Relaxed structures from a DFT study of SF4 adsorbed on amorphous SiO2 with 4.1 OH per nm²

They can include metastable forms and reference structures, such as a clean host or a free molecule. Learned potentials proposed many of the starting structures, and made any amorphous part.

A slab (F4H12O60SSi29), relaxed in r2SCAN+rVV10 with the first 34 atoms held:
106
Lattice="12.0481 0 0 -0.1842 12.0409 0 0 0 32" pbc="T T F"
H 6.495 8.504 5
H 1.397 2.37 5.221
H 5.891 4.253 5.189
H 11.44 11.547 5.236
O 0.269 11.591 5.618
O 0.771 2.226 5.933
O 8.161 3.645 6.092
H 10.633 4.226 6.212
Si 6.606 3.958 6.436
Si 6.571 8.685 6.449
Si 0.771 0.764 6.654
O 7.192 10.182 6.744
H 2.94 4.14 6.884
Si 9.444 3.98 7.027
O 5.941 2.668 7.147
O 7.549 7.546 7.092
O 5.076 8.57 7.086
O 2.237 0.405 7.21
O 6.488 5.182 7.481
O 9.145 0.083 7.704
O 11.695 0.874 7.784
O 9.067 5.368 7.81
O 3.884 10.753 7.875
O 9.703 2.679 7.951
Si 7.654 6.183 7.968
Si 7.948 10.878 8
Si 3.326 0.06 8.346
Si 10.2 1.178 8.301
Si 4.285 9.267 8.312
O 8.806 9.659 8.647
O 2.967 8.441 8.835
O 6.863 11.426 9.101
O 5.329 9.28 9.562
O 2.308 11.819 9.685
Si 3.011 4.283 8.332
O 2.987 5.878 8.473
O 4.471 1.165 8.663
Si 5.368 2.515 8.67
O 4.388 3.749 8.988
O 1.812 3.545 9.143
O 7.319 6.419 9.535
Si 2.843 7.021 9.574
O 6.536 2.622 9.806
O 10.356 1.095 9.903
Si 9.195 9.468 10.214
O 1.399 6.809 10.281
O 10.683 9.989 10.495
O 11.739 3.269 10.569
O 4.133 7.027 10.572
Si 1.309 3.303 10.667
O 8.996 7.957 10.715
Si 7.106 11.489 10.704
O 9.05 3.173 10.795
Si 10.46 2.356 10.924
Si 4.956 8.4 10.911
O 7.969 0.858 11.034
Si 7.611 2.431 11.011
Si 7.651 7.079 10.967
Si 2.011 0.271 11.142
O 8.179 10.359 11.104
O 1.951 1.907 11.245
O 0.336 11.772 11.382
O 6.403 7.996 11.492
O 1.729 4.582 11.6
Si 1.188 6.117 11.74
O 5.862 11.322 11.724
O 3.959 9.257 11.844
Si 11.428 10.556 11.81
O 7.936 6.041 12.165
O 11.725 6.117 12.342
O 2.767 11.621 12.272
O 10.737 1.804 12.413
O 0.227 9.299 12.363
O 7.117 2.75 12.518
O 1.972 7.164 12.718
O 10.36 11.204 12.874
Si 3.364 10.268 12.964
Si 1.17 8.436 13.372
H 7.991 10.359 13.415
Si 5.947 11.268 13.377
Si 10.273 0.674 13.46
Si 8.249 6.436 13.726
O 9.711 7.168 13.745
O 8.726 0.926 13.804
Si 11.201 6.572 13.835
O 7.135 10.257 13.848
Si 7.363 1.847 13.873
O 2.273 9.49 13.884
O 4.572 10.661 13.939
O 6.209 0.722 13.951
H 7.023 8.3 14.146
F 1.04 3.458 14.221
O 7.119 7.365 14.379
O 0.146 7.736 14.42
F 3.11 2.551 14.538
S 1.707 1.884 14.587
O 8.377 5.077 14.611
H 11.805 4.594 14.742
O 11.204 0.895 14.781
O 11.122 5.279 14.817
H 9.295 4.909 14.894
F 2.399 0.488 15.11
H 7.559 3.689 15.069
O 7.301 2.751 15.183
H 10.92 0.506 15.611
F 1.323 2.19 16.066

A slab (F4H12O60SSi29), relaxed in r2SCAN+rVV10 with the first 34 atoms held:
106
Lattice="12.0481 0 0 -0.1842 12.0409 0 0 0 32" pbc="T T F"
H 6.495 8.504 5
H 1.397 2.37 5.221
H 5.891 4.253 5.189
H 11.44 11.547 5.236
O 0.269 11.591 5.618
O 0.771 2.226 5.933
O 8.161 3.645 6.092
H 10.633 4.226 6.212
Si 6.606 3.958 6.436
Si 6.571 8.685 6.449
Si 0.771 0.764 6.654
O 7.192 10.182 6.744
H 2.94 4.14 6.884
Si 9.444 3.98 7.027
O 5.941 2.668 7.147
O 7.549 7.546 7.092
O 5.076 8.57 7.086
O 2.237 0.405 7.21
O 6.488 5.182 7.481
O 9.145 0.083 7.704
O 11.695 0.874 7.784
O 9.067 5.368 7.81
O 3.884 10.753 7.875
O 9.703 2.679 7.951
Si 7.654 6.183 7.968
Si 7.948 10.878 8
Si 3.326 0.06 8.346
Si 10.2 1.178 8.301
Si 4.285 9.267 8.312
O 8.806 9.659 8.647
O 2.967 8.441 8.835
O 6.863 11.426 9.101
O 5.329 9.28 9.562
O 2.308 11.819 9.685
Si 3.01 4.283 8.332
O 2.988 5.878 8.472
O 4.471 1.165 8.662
Si 5.367 2.515 8.669
O 4.386 3.747 8.988
O 1.81 3.547 9.146
O 7.319 6.42 9.535
Si 2.844 7.021 9.573
O 6.536 2.622 9.804
O 10.353 1.093 9.903
Si 9.196 9.469 10.215
O 1.399 6.808 10.279
O 10.684 9.99 10.497
O 11.739 3.263 10.576
O 4.133 7.027 10.572
Si 1.309 3.302 10.671
O 8.996 7.958 10.716
Si 7.105 11.488 10.705
O 9.05 3.172 10.795
Si 10.457 2.35 10.927
Si 4.956 8.4 10.911
O 7.963 0.859 11.04
Si 7.609 2.433 11.01
Si 7.651 7.08 10.967
Si 2.013 0.271 11.142
O 8.181 10.362 11.105
O 1.955 1.907 11.246
O 0.338 11.772 11.382
O 6.403 7.997 11.492
O 1.728 4.582 11.603
Si 1.188 6.118 11.738
O 5.861 11.319 11.724
O 3.958 9.257 11.845
Si 11.429 10.558 11.812
O 7.936 6.044 12.166
O 11.724 6.118 12.337
O 2.767 11.621 12.273
O 10.724 1.795 12.415
O 0.225 9.299 12.366
O 7.112 2.759 12.515
O 1.97 7.165 12.716
O 10.366 11.21 12.876
Si 3.364 10.266 12.965
Si 1.168 8.436 13.374
H 7.999 10.379 13.447
Si 5.944 11.273 13.377
Si 10.263 0.668 13.472
Si 8.248 6.442 13.726
O 9.712 7.167 13.746
O 8.72 0.944 13.818
Si 11.201 6.569 13.832
O 6.2 0.73 13.944
Si 7.351 1.857 13.871
O 2.274 9.489 13.885
O 7.133 10.268 13.857
O 4.572 10.661 13.94
H 7.027 8.309 14.149
F 0.966 3.371 14.181
O 7.12 7.373 14.377
O 0.148 7.729 14.42
F 3.063 2.532 14.497
S 1.683 1.823 14.578
O 8.371 5.083 14.614
H 11.799 4.579 14.71
O 11.169 0.818 14.82
O 11.123 5.269 14.806
H 9.29 4.913 14.892
F 2.423 0.465 15.122
H 7.543 3.701 15.066
O 7.29 2.761 15.181
H 10.713 1.044 15.634
F 1.302 2.152 16.053

A slab (F4H12O60SSi29), relaxed in r2SCAN+rVV10 with the first 34 atoms held:
106
Lattice="12.0481 0 0 -0.1842 12.0409 0 0 0 32" pbc="T T F"
H 6.495 8.504 5
H 1.397 2.37 5.221
H 5.891 4.253 5.189
H 11.44 11.547 5.236
O 0.269 11.591 5.618
O 0.771 2.226 5.933
O 8.161 3.645 6.092
H 10.633 4.226 6.212
Si 6.606 3.958 6.436
Si 6.571 8.685 6.449
Si 0.771 0.764 6.654
O 7.192 10.182 6.744
H 2.94 4.14 6.884
Si 9.444 3.98 7.027
O 5.941 2.668 7.147
O 7.549 7.546 7.092
O 5.076 8.57 7.086
O 2.237 0.405 7.21
O 6.488 5.182 7.481
O 9.145 0.083 7.704
O 11.695 0.874 7.784
O 9.067 5.368 7.81
O 3.884 10.753 7.875
O 9.703 2.679 7.951
Si 7.654 6.183 7.968
Si 7.948 10.878 8
Si 3.326 0.06 8.346
Si 10.2 1.178 8.301
Si 4.285 9.267 8.312
O 8.806 9.659 8.647
O 2.967 8.441 8.835
O 6.863 11.426 9.101
O 5.329 9.28 9.562
O 2.308 11.819 9.685
Si 3.016 4.295 8.33
O 3.011 5.891 8.46
O 4.471 1.165 8.659
Si 5.367 2.515 8.67
O 4.386 3.748 8.987
O 1.808 3.595 9.157
O 7.322 6.418 9.536
Si 2.847 7.02 9.571
O 6.529 2.622 9.809
O 10.354 1.094 9.902
Si 9.199 9.475 10.214
O 1.399 6.789 10.273
O 11.728 3.279 10.547
O 10.685 9.998 10.503
O 4.127 7.027 10.582
Si 1.295 3.311 10.669
O 9.003 7.962 10.71
Si 7.109 11.492 10.704
O 9.042 3.182 10.769
Si 10.45 2.365 10.912
Si 4.961 8.399 10.909
O 7.969 0.862 11.031
Si 7.61 2.436 11.009
Si 7.66 7.081 10.963
Si 2.015 0.282 11.144
O 8.18 10.362 11.103
O 1.946 1.916 11.218
O 0.343 11.776 11.384
O 6.405 7.989 11.489
O 1.679 4.576 11.646
Si 1.165 6.125 11.739
O 5.867 11.322 11.726
Si 11.428 10.571 11.819
O 3.97 9.251 11.852
O 7.961 6.055 12.167
O 2.78 11.627 12.264
O 10.723 1.832 12.403
O 11.705 6.154 12.352
O 0.222 9.305 12.372
O 7.142 2.756 12.522
O 1.964 7.173 12.709
O 10.368 11.221 12.886
Si 3.376 10.279 12.956
Si 1.176 8.454 13.377
Si 5.958 11.279 13.379
Si 10.306 0.703 13.473
F 5.419 5.119 13.463
H 8.028 10.436 13.496
Si 8.23 6.469 13.726
O 8.748 0.932 13.815
Si 11.19 6.613 13.846
O 9.697 7.193 13.771
Si 7.387 1.854 13.876
O 2.282 9.507 13.877
O 7.148 10.266 13.853
O 4.584 10.665 13.938
O 6.231 0.728 13.951
H 7.07 8.386 14.119
F 3.321 5.032 14.237
O 7.098 7.438 14.334
S 4.43 6.137 14.351
O 0.155 7.754 14.431
O 8.314 5.137 14.653
O 11.266 0.958 14.75
O 11.098 5.325 14.841
H 11.864 4.773 15.013
H 9.214 4.946 14.965
H 7.499 3.711 15.057
O 7.319 2.76 15.185
F 3.39 6.969 15.368
H 11.182 0.396 15.522
F 5.173 5.643 15.626

A slab (F4H12O60SSi29), relaxed in r2SCAN+rVV10 with the first 34 atoms held:
106
Lattice="12.0481 0 0 -0.1842 12.0409 0 0 0 32" pbc="T T F"
H 6.495 8.504 5
H 1.397 2.37 5.221
H 5.891 4.253 5.189
H 11.44 11.547 5.236
O 0.269 11.591 5.618
O 0.771 2.226 5.933
O 8.161 3.645 6.092
H 10.633 4.226 6.212
Si 6.606 3.958 6.436
Si 6.571 8.685 6.449
Si 0.771 0.764 6.654
O 7.192 10.182 6.744
H 2.94 4.14 6.884
Si 9.444 3.98 7.027
O 5.941 2.668 7.147
O 7.549 7.546 7.092
O 5.076 8.57 7.086
O 2.237 0.405 7.21
O 6.488 5.182 7.481
O 9.145 0.083 7.704
O 11.695 0.874 7.784
O 9.067 5.368 7.81
O 3.884 10.753 7.875
O 9.703 2.679 7.951
Si 7.654 6.183 7.968
Si 7.948 10.878 8
Si 3.326 0.06 8.346
Si 10.2 1.178 8.301
Si 4.285 9.267 8.312
O 8.806 9.659 8.647
O 2.967 8.441 8.835
O 6.863 11.426 9.101
O 5.329 9.28 9.562
O 2.308 11.819 9.685
Si 3.01 4.283 8.331
O 2.985 5.878 8.472
O 4.47 1.165 8.662
Si 5.368 2.516 8.669
O 4.387 3.749 8.988
O 1.812 3.543 9.142
O 7.319 6.42 9.535
Si 2.843 7.021 9.573
O 6.536 2.623 9.804
O 10.356 1.096 9.903
Si 9.194 9.469 10.215
O 1.397 6.81 10.28
O 10.681 9.991 10.498
O 11.739 3.27 10.569
O 4.132 7.026 10.571
Si 1.308 3.303 10.666
O 8.995 7.958 10.716
Si 7.105 11.489 10.704
O 9.049 3.174 10.795
Si 10.459 2.357 10.924
Si 4.955 8.399 10.91
O 7.968 0.859 11.033
Si 7.609 2.432 11.01
Si 7.65 7.079 10.967
Si 2.011 0.27 11.142
O 8.178 10.36 11.105
O 1.95 1.907 11.244
O 0.336 11.771 11.383
O 6.402 7.995 11.492
O 1.73 4.582 11.597
Si 1.188 6.117 11.738
O 5.861 11.323 11.723
O 3.958 9.257 11.843
Si 11.426 10.558 11.813
O 7.935 6.042 12.165
O 11.725 6.115 12.34
O 2.767 11.621 12.272
O 10.735 1.805 12.413
O 0.222 9.299 12.368
O 7.113 2.752 12.515
O 1.97 7.165 12.715
O 10.358 11.208 12.876
Si 3.363 10.266 12.963
Si 1.168 8.435 13.373
H 7.992 10.367 13.418
Si 5.945 11.271 13.376
Si 10.268 0.677 13.461
Si 8.25 6.438 13.726
O 9.712 7.167 13.744
O 8.719 0.928 13.801
Si 11.201 6.568 13.834
O 7.134 10.262 13.848
O 6.202 0.725 13.949
Si 7.356 1.85 13.871
O 2.272 9.489 13.883
O 4.571 10.659 13.938
H 7.024 8.302 14.145
F 1.024 3.443 14.203
O 7.122 7.367 14.379
O 0.148 7.73 14.42
F 3.097 2.545 14.52
S 1.696 1.875 14.583
O 8.376 5.078 14.611
H 11.8 4.585 14.733
O 11.191 0.902 14.787
O 11.12 5.273 14.812
H 9.294 4.907 14.89
F 2.392 0.486 15.116
H 7.554 3.691 15.067
O 7.296 2.753 15.18
H 10.876 0.56 15.627
F 1.316 2.194 16.059
